Relaxed surfaces of TlIn2F7 (Cmmm)

Miller indices refer to the conventional cell with roughly a = 6.7 Å, b = 10.8 Å, c = 4.1 Å. A slab's termination, or an adsorbate's site, needn't be the most stable one. Unless it was free, the lattice is the bulk crystal's, which may come from another functional.

A (110) slab (42 F, 12 In and 6 Tl atoms), relaxed in r2SCAN+rVV10:
60
Lattice="6.3889 0 0 0 8.3086 0 0 0 31.4433" pbc="T T F"
F 5.344 0.463 7.345
F 5.344 3.691 7.345
Tl 0.905 2.077 7.431
F 4.423 6.231 8.924
F 2.605 0.317 9.129
F 2.605 3.837 9.129
In 4.678 0.001 9.164
In 4.678 4.153 9.164
F 4.948 2.077 9.684
F 0.205 4.455 9.903
F 0.205 8.008 9.903
In 1.853 4.164 11.147
F 4.028 4.362 11.141
F 4.028 8.101 11.141
In 1.853 8.299 11.147
F 1.72 2.077 11.196
F 2.016 6.231 11.35
F 0.277 4.234 12.6
F 0.277 8.228 12.6
Tl 4.753 2.077 12.822
Tl 4.558 6.231 13.126
F 2.65 0.196 13.157
F 2.65 3.958 13.157
F 1.104 6.231 14.523
In 1.128 0.004 14.622
In 1.128 4.15 14.622
F 0.984 2.077 14.693
F 5.354 0.097 14.774
F 5.354 4.058 14.774
F 2.923 0 15.722
F 2.923 4.154 15.722
F 0.492 4.251 16.669
F 4.861 6.231 16.75
F 0.492 8.212 16.669
In 4.718 4.159 16.821
In 4.718 8.304 16.821
F 4.742 2.077 16.921
Tl 1.288 2.077 18.318
F 3.196 4.351 18.286
F 3.196 8.112 18.286
Tl 1.093 6.231 18.622
F 5.569 0.08 18.843
F 5.569 4.074 18.843
F 3.83 2.077 20.094
F 4.126 6.231 20.247
In 3.993 0.009 20.296
F 1.818 0.208 20.303
F 1.818 3.947 20.303
In 3.993 4.145 20.296
F 5.64 0.301 21.54
F 5.64 3.854 21.54
F 0.898 6.231 21.76
In 1.168 4.156 22.279
F 3.241 4.471 22.314
F 3.241 7.991 22.314
In 1.168 8.307 22.279
F 1.423 2.077 22.52
Tl 4.94 6.231 24.012
F 0.502 4.617 24.099
F 0.502 7.846 24.099

A (110) slab (21 F, 6 In and 3 Tl atoms), relaxed in r2SCAN+rVV10 with the first 13 atoms held:
30
Lattice="4.1543 0 0 0 6.3889 0 0 0 31.1904" pbc="T T F"
F 0 0.265 12.628
Tl 2.077 4.656 12.881
F 0 2.658 13.134
F 2.077 1.033 14.569
In 0 1.131 14.628
F 0 5.345 14.773
F 0 2.923 15.722
F 0 0.501 16.67
In 0 4.715 16.815
F 2.077 4.812 16.874
F 0 3.188 18.309
Tl 2.077 1.19 18.562
F 0 5.581 18.815
F 0 5.694 7.158
Tl 2.077 1.087 7.643
F 0 2.682 8.493
In 0 4.689 8.921
F 2.077 4.837 8.961
F 0 0.251 9.77
F 2.077 1.891 10.866
F 0 3.917 10.859
In 0 1.804 11.199
F 2.077 3.893 20.053
F 0 1.795 20.276
In 0 3.976 20.368
F 0 5.723 21.428
F 2.077 1.219 22.007
F 0 3.27 22.327
In 0 1.187 22.369
F 0 0.671 24.265

A (100) slab (28 F, 8 In and 4 Tl atoms), relaxed in r2SCAN+rVV10:
40
Lattice="4.1543 0 0 0 10.9081 0 0 0 26.8953" pbc="T T F"
F 0 2.038 7.071
F 0 8.871 7.071
Tl 2.077 0 7.91
F 0 5.454 7.995
In 0 3.408 8.529
In 0 7.5 8.529
F 2.077 3.501 8.596
F 2.077 7.407 8.596
F 0 1.594 9.711
F 0 9.314 9.711
F 0 3.963 10.546
F 0 6.945 10.546
F 0 0 11.799
In 0 2.101 11.772
F 2.077 2.249 11.794
F 2.077 8.659 11.794
In 0 8.807 11.772
Tl 2.077 5.454 11.906
F 0 3.872 13.046
F 0 7.036 13.046
F 0 1.582 13.849
F 0 9.326 13.849
Tl 2.077 0 14.989
F 2.077 3.205 15.101
In 0 3.353 15.123
F 0 5.454 15.096
In 0 7.555 15.123
F 2.077 7.703 15.101
F 0 1.491 16.349
F 0 9.417 16.349
F 0 3.86 17.184
F 0 7.048 17.184
F 2.077 1.953 18.3
F 2.077 8.955 18.3
In 0 2.046 18.367
In 0 8.862 18.367
F 0 0 18.9
Tl 2.077 5.454 18.985
F 0 3.417 19.824
F 0 7.492 19.824

A (010) slab (42 F, 12 In and 6 Tl atoms), relaxed in r2SCAN+rVV10 with the first 20 atoms held:
60
Lattice="7.8452 0 0 3.4454 7.0481 0 0 0 29.1883" pbc="T T F"
F 2.823 1.762 12.654
Tl 6.745 1.762 12.654
Tl 4.545 5.286 12.654
F 8.468 5.286 12.654
F 1.066 0.665 14.228
F 4.579 2.859 14.228
F 6.711 4.189 14.228
F 10.225 6.383 14.228
In 2.823 1.762 14.754
In 8.468 5.286 14.754
F 3.923 0 14.867
F 1.723 3.524 14.867
F 6.745 1.762 15.895
F 4.545 5.286 15.895
In 0 0 16.009
In 5.645 3.524 16.009
F 1.757 1.097 16.534
F 3.888 2.427 16.534
F 7.402 4.621 16.534
F 9.534 5.951 16.534
Tl 2.735 4.156 7.073
Tl 6.356 6.416 7.073
F 5.292 4.089 7.331
F 3.798 6.483 7.331
F 1.792 1.045 8.761
F 3.854 2.479 8.761
F 7.371 4.675 8.761
F 9.565 5.897 8.761
F 6.745 1.762 9.111
In 0 0.001 9.314
In 5.646 3.523 9.314
F 4.545 5.286 9.77
In 2.823 1.762 10.545
F 1.849 3.603 10.465
In 8.468 5.286 10.545
F 7.241 6.969 10.465
F 0.983 0.814 11.063
F 4.663 2.711 11.063
F 6.808 4.05 11.063
F 10.128 6.523 11.063
Tl 1.729 3.528 18.01
Tl 7.362 7.044 18.01
F 5.64 3.533 18.107
F 3.451 7.039 18.107
F 1.729 1.084 19.567
F 3.917 2.44 19.567
F 7.378 4.601 19.567
F 9.557 5.971 19.567
F 6.745 1.762 20.241
F 4.545 5.286 20.248
In 0 0 20.267
In 5.645 3.524 20.267
In 2.823 1.762 21.237
In 8.468 5.286 21.237
F 1.725 3.526 21.325
F 7.365 7.047 21.325
F 1.181 0.739 21.966
F 4.464 2.785 21.966
F 6.828 4.261 21.966
F 10.108 6.311 21.966
